Relaxed structures: Fm-3m Cu(111) on 4H SiC(10-10)

16 cells of Cu(111) on 3 of SiC(10-10), with [1-43] along [1-210]; the film is strained by +4.3% and +0.8% in the plane and −1.6% along its normal. The learned potential PET-MAD placed the film on the substrate, for up to three pairs of terminations. DFT then relaxed up to 6 Å on each side of the interface, with the rest of the substrate held and the rest of the film rigid, and the same atoms of each slab alone.

The interface (C84Cu96Si84), relaxed in r2SCAN+rVV10:
264
Lattice="-9.2219 0 0 -3.074 -10.0628 0 0 0 43.2" pbc="T T F"
C -10.76 -9.369 7.035
C -7.686 -9.369 7.035
C -4.612 -9.369 7.035
Si -10.759 -7.664 7.096
Si -7.686 -7.664 7.096
Si -4.612 -7.664 7.096
Si -9.224 -0.078 7.644
Si -6.15 -0.078 7.644
Si -3.076 -0.078 7.644
C -9.224 -6.804 7.653
C -6.15 -6.804 7.653
C -3.076 -6.804 7.653
Si -9.224 -4.997 7.95
Si -6.15 -4.997 7.95
Si -3.076 -4.997 7.95
C -9.224 -1.869 7.881
C -6.15 -1.869 7.881
C -3.076 -1.869 7.881
Si -7.687 -2.442 8.615
Si -4.613 -2.442 8.615
Si -1.539 -2.442 8.615
C -7.686 -4.374 8.687
C -4.612 -4.374 8.687
C -1.538 -4.374 8.687
C -9.223 -9.436 9.561
C -6.149 -9.436 9.561
C -3.075 -9.436 9.561
Si -9.222 -7.596 9.596
Si -6.148 -7.596 9.596
Si -3.074 -7.596 9.596
Si -10.759 -10.061 10.432
Si -7.686 -10.061 10.432
Si -4.612 -10.061 10.432
C -10.759 -6.894 10.42
C -7.685 -6.894 10.42
C -4.611 -6.894 10.42
Si -7.685 -5.016 10.492
Si -4.611 -5.016 10.492
Si -1.537 -5.016 10.492
C -7.686 -1.884 10.469
C -4.612 -1.884 10.469
C -1.538 -1.884 10.469
C -9.222 -4.399 11.337
C -6.148 -4.399 11.337
C -3.075 -4.399 11.337
Si -9.222 -2.484 11.33
Si -6.148 -2.484 11.33
Si -3.074 -2.484 11.33
C -10.759 -9.438 12.226
C -7.685 -9.438 12.226
C -4.611 -9.438 12.226
Si -10.759 -7.546 12.226
Si -7.685 -7.546 12.226
Si -4.611 -7.546 12.226
Si -9.222 -10.062 13.113
Si -6.148 -10.062 13.113
Si -3.074 -10.062 13.113
C -9.222 -6.916 13.113
C -6.148 -6.916 13.113
C -3.074 -6.916 13.113
Si -9.222 -5.03 13.113
Si -6.148 -5.03 13.113
Si -3.074 -5.03 13.113
C -9.222 -1.884 13.113
C -6.148 -1.884 13.113
C -3.074 -1.884 13.113
C -7.685 -4.407 14.001
C -4.611 -4.407 14.001
C -1.537 -4.407 14.001
Si -7.685 -2.515 14.001
Si -4.611 -2.515 14.001
Si -1.537 -2.515 14.001
C -9.222 -9.438 14.888
C -6.148 -9.438 14.888
C -3.074 -9.438 14.888
Si -9.222 -7.546 14.888
Si -6.148 -7.546 14.888
Si -3.074 -7.546 14.888
Si -10.759 -10.062 15.775
Si -7.685 -10.062 15.775
Si -4.611 -10.062 15.775
C -10.759 -6.916 15.775
C -7.685 -6.916 15.775
C -4.611 -6.916 15.775
Si -7.685 -5.03 15.775
Si -4.611 -5.03 15.775
Si -1.537 -5.03 15.775
C -7.685 -1.884 15.775
C -4.611 -1.884 15.775
C -1.537 -1.884 15.775
C -9.222 -4.407 16.663
C -6.148 -4.407 16.663
C -3.074 -4.407 16.663
Si -9.222 -2.515 16.663
Si -6.148 -2.515 16.663
Si -3.074 -2.515 16.663
C -10.759 -9.438 17.55
C -7.685 -9.438 17.55
C -4.611 -9.438 17.55
Si -10.759 -7.546 17.55
Si -7.685 -7.546 17.55
Si -4.611 -7.546 17.55
Si -9.222 -10.062 18.438
Si -6.148 -10.062 18.438
Si -3.074 -10.062 18.438
C -9.222 -6.916 18.438
C -6.148 -6.916 18.438
C -3.074 -6.916 18.438
Si -9.222 -5.03 18.438
Si -6.148 -5.03 18.438
Si -3.074 -5.03 18.438
C -9.222 -1.884 18.438
C -6.148 -1.884 18.438
C -3.074 -1.884 18.438
C -7.685 -4.407 19.325
C -4.611 -4.407 19.325
C -1.537 -4.407 19.325
Si -7.685 -2.515 19.325
Si -4.611 -2.515 19.325
Si -1.537 -2.515 19.325
C -9.219 -9.431 20.22
C -6.149 -9.431 20.224
C -3.074 -9.432 20.224
Si -9.223 -7.538 20.235
Si -6.149 -7.537 20.237
Si -3.077 -7.538 20.238
Si -10.754 -10.04 21.113
Si -7.685 -10.041 21.118
Si -4.613 -10.04 21.117
C -10.762 -6.918 21.13
C -7.687 -6.918 21.129
C -4.614 -6.919 21.14
Si -10.755 -5.041 21.098
Si -7.685 -5.039 21.095
Si -4.608 -5.043 21.1
C -7.679 -1.866 21.079
C -4.607 -1.869 21.081
C -1.538 -1.867 21.08
Si -9.217 -2.512 21.917
Si -6.142 -2.523 21.922
Si -3.071 -2.526 21.922
C -9.219 -4.393 21.966
C -6.146 -4.4 21.96
C -3.067 -4.41 21.98
C -10.745 -9.412 22.895
C -7.688 -9.407 22.913
C -4.612 -9.408 22.907
Si -10.757 -7.526 22.959
Si -7.698 -7.517 22.96
Si -4.625 -7.522 22.976
Si -6.154 -5.054 23.741
C -9.21 -1.819 23.671
C -6.133 -1.849 23.683
C -3.074 -1.832 23.682
Si -9.221 -10.024 23.826
Si -6.152 -10.006 23.814
Si -3.061 -9.986 23.813
C -9.232 -6.897 23.808
C -6.168 -6.896 23.825
C -3.074 -6.935 23.843
Si -9.22 -5.05 23.751
Si -3.057 -5.069 23.779
Si -1.522 -2.496 24.437
Si -4.593 -2.555 24.462
Si -7.675 -2.515 24.463
C -7.679 -4.352 24.551
C -4.606 -4.396 24.553
C -1.517 -4.343 24.588
Cu -2.952 -8.108 25.672
Cu -9.445 -7.509 25.775
Cu -6.895 -7.004 25.833
Cu -7.928 -9.489 25.988
Cu -5.467 -8.972 25.959
Cu -4.553 -6.205 26.023
Cu -10.419 -9.94 26.061
Cu -3.091 -1.297 26.148
Cu -0.556 -0.607 26.146
Cu -2.045 -5.641 26.171
Cu -8.797 -4.994 26.252
Cu -6.451 -4.348 26.282
Cu -4.015 -3.758 26.424
Cu -5.678 -1.757 26.381
Cu -1.392 -3.231 26.521
Cu -8.075 -2.418 26.643
Cu -4.324 -7.772 27.971
Cu -11.035 -7.205 27.998
Cu -11.832 -9.586 28.11
Cu -9.292 -8.965 28.071
Cu -6.807 -8.366 28.051
Cu -8.52 -6.579 28.059
Cu -6.05 -5.909 28.124
Cu -3.547 -5.304 28.209
Cu -4.495 -0.759 28.237
Cu -2.033 -0.17 28.166
Cu -10.273 -4.734 28.305
Cu -5.433 -3.331 28.325
Cu -2.898 -2.709 28.317
Cu -7.847 -4.058 28.353
Cu -9.612 -2.038 28.364
Cu -7.007 -1.299 28.374
Cu -6.544 -9.807 30.207
Cu -4.063 -9.2 30.168
Cu -10.777 -8.6 30.162
Cu -8.269 -7.97 30.171
Cu -5.769 -7.346 30.161
Cu -3.284 -6.755 30.175
Cu -10.019 -6.16 30.216
Cu -7.528 -5.52 30.23
Cu -5.042 -4.853 30.216
Cu -2.556 -4.217 30.236
Cu -9.3 -3.57 30.27
Cu -6.81 -2.914 30.281
Cu -4.305 -2.285 30.267
Cu -1.816 -1.638 30.271
Cu -8.512 -0.991 30.262
Cu -5.946 -0.347 30.26
Cu -8.023 -9.441 32.242
Cu -5.525 -8.812 32.242
Cu -3.028 -8.183 32.242
Cu -9.752 -7.554 32.242
Cu -7.254 -6.925 32.242
Cu -4.757 -6.296 32.242
Cu -2.259 -5.667 32.242
Cu -8.983 -5.038 32.242
Cu -6.486 -4.41 32.242
Cu -3.988 -3.781 32.242
Cu -1.491 -3.152 32.242
Cu -8.215 -2.523 32.242
Cu -5.717 -1.894 32.242
Cu -3.22 -1.265 32.242
Cu -0.722 -0.636 32.242
Cu -7.447 -0.007 32.242
Cu -11.962 -9.651 34.242
Cu -9.465 -9.022 34.242
Cu -6.967 -8.393 34.242
Cu -4.469 -7.764 34.242
Cu -11.194 -7.135 34.242
Cu -8.696 -6.506 34.242
Cu -6.199 -5.877 34.242
Cu -3.701 -5.248 34.242
Cu -10.425 -4.619 34.242
Cu -7.928 -3.99 34.242
Cu -5.43 -3.362 34.242
Cu -2.933 -2.733 34.242
Cu -9.657 -2.104 34.242
Cu -7.159 -1.475 34.242
Cu -4.662 -0.846 34.242
Cu -2.164 -0.217 34.242
Cu -6.674 -9.856 36.228
Cu -4.176 -9.227 36.228
Cu -10.901 -8.598 36.228
Cu -8.403 -7.969 36.228
Cu -5.905 -7.34 36.228
Cu -3.408 -6.711 36.228
Cu -10.132 -6.082 36.228
Cu -7.635 -5.453 36.228
Cu -5.137 -4.824 36.228
Cu -2.639 -4.195 36.228
Cu -9.364 -3.567 36.228
Cu -6.866 -2.938 36.228
Cu -4.369 -2.309 36.228
Cu -1.871 -1.68 36.228
Cu -8.595 -1.051 36.228
Cu -6.098 -0.422 36.228

The strained slab of Fm-3m Cu(111) alone (Cu96), relaxed in r2SCAN+rVV10:
96
Lattice="-9.2219 0 0 -3.074 -10.0628 0 0 0 23.04" pbc="T T F"
Cu -10.379 -10.049 6.508
Cu -7.881 -9.421 6.509
Cu -5.384 -8.792 6.509
Cu -2.887 -8.163 6.508
Cu -9.611 -7.535 6.509
Cu -7.113 -6.906 6.509
Cu -4.616 -6.276 6.509
Cu -2.118 -5.646 6.509
Cu -8.842 -5.019 6.509
Cu -6.345 -4.389 6.508
Cu -3.847 -3.76 6.508
Cu -1.348 -3.132 6.508
Cu -8.072 -2.502 6.508
Cu -5.575 -1.873 6.508
Cu -3.077 -1.246 6.508
Cu -0.58 -0.616 6.508
Cu -11.836 -9.625 8.497
Cu -9.338 -8.997 8.498
Cu -6.841 -8.368 8.498
Cu -4.344 -7.738 8.498
Cu -11.069 -7.11 8.498
Cu -8.571 -6.481 8.498
Cu -6.074 -5.851 8.498
Cu -3.575 -5.223 8.498
Cu -10.298 -4.594 8.498
Cu -7.802 -3.964 8.497
Cu -5.304 -3.336 8.497
Cu -2.805 -2.709 8.498
Cu -9.53 -2.078 8.497
Cu -7.033 -1.448 8.497
Cu -4.534 -0.821 8.498
Cu -2.037 -0.192 8.498
Cu -6.57 -9.829 10.51
Cu -4.073 -9.199 10.51
Cu -10.797 -8.571 10.51
Cu -8.3 -7.942 10.51
Cu -5.803 -7.312 10.51
Cu -3.305 -6.684 10.51
Cu -10.029 -6.055 10.51
Cu -7.532 -5.426 10.51
Cu -5.034 -4.797 10.51
Cu -2.536 -4.169 10.51
Cu -9.26 -3.539 10.51
Cu -6.763 -2.91 10.51
Cu -4.265 -2.283 10.51
Cu -1.768 -1.653 10.51
Cu -8.492 -1.024 10.51
Cu -5.994 -0.396 10.51
Cu -10.514 -10.04 12.522
Cu -8.016 -9.411 12.522
Cu -5.519 -8.782 12.522
Cu -3.021 -8.153 12.522
Cu -9.745 -7.524 12.522
Cu -7.248 -6.896 12.522
Cu -4.75 -6.267 12.522
Cu -2.253 -5.638 12.522
Cu -8.977 -5.009 12.522
Cu -6.479 -4.38 12.522
Cu -3.982 -3.751 12.522
Cu -1.484 -3.122 12.522
Cu -8.209 -2.493 12.522
Cu -5.711 -1.864 12.522
Cu -3.213 -1.235 12.522
Cu -0.716 -0.606 12.522
Cu -11.956 -9.621 14.522
Cu -9.458 -8.992 14.522
Cu -6.961 -8.363 14.522
Cu -4.463 -7.734 14.522
Cu -11.187 -7.105 14.522
Cu -8.69 -6.476 14.522
Cu -6.192 -5.848 14.522
Cu -3.695 -5.219 14.522
Cu -10.419 -4.59 14.522
Cu -7.921 -3.961 14.522
Cu -5.424 -3.332 14.522
Cu -2.926 -2.703 14.522
Cu -9.65 -2.074 14.522
Cu -7.153 -1.445 14.522
Cu -4.655 -0.816 14.522
Cu -2.158 -0.187 14.522
Cu -6.668 -9.826 16.508
Cu -4.17 -9.197 16.508
Cu -10.894 -8.568 16.508
Cu -8.397 -7.939 16.508
Cu -5.899 -7.31 16.508
Cu -3.401 -6.681 16.508
Cu -10.126 -6.053 16.508
Cu -7.628 -5.424 16.508
Cu -5.13 -4.795 16.508
Cu -2.633 -4.166 16.508
Cu -9.357 -3.537 16.508
Cu -6.86 -2.908 16.508
Cu -4.362 -2.279 16.508
Cu -1.864 -1.65 16.508
Cu -8.589 -1.021 16.508
Cu -6.091 -0.392 16.508
